Relaxed crystal structures

MoSiO4 (P-1), relaxed in r2SCAN:
{"group": "P-1", "cell": {"a": 4.605, "b": 5.168, "c": 5.241, "alpha": 103.24, "beta": 92.74, "gamma": 100.72}, "sites": [["Mo", "2i", 0.0463, 0.1938, 0.3003], ["Si", "2i", 0.424, 0.6931, 0.1929], ["O", "2i", 0.1899, 0.8557, 0.0735], ["O", "2i", 0.2134, 0.6123, 0.441], ["O", "2i", 0.2712, 0.1211, 0.6244], ["O", "2i", 0.3888, 0.3523, 0.1032]]}

MoSiO4 (I41/a), no spin, relaxed in r2SCAN:
{"group": "I4_1/a", "origin": 2, "cell": {"a": 4.688, "c": 9.954}, "sites": [["Mo", "4a", 0, 0.25, 0.125], ["Si", "4b", 0, 0.25, 0.625], ["O", "16f", 0.1461, -0.0162, 0.7103]]}
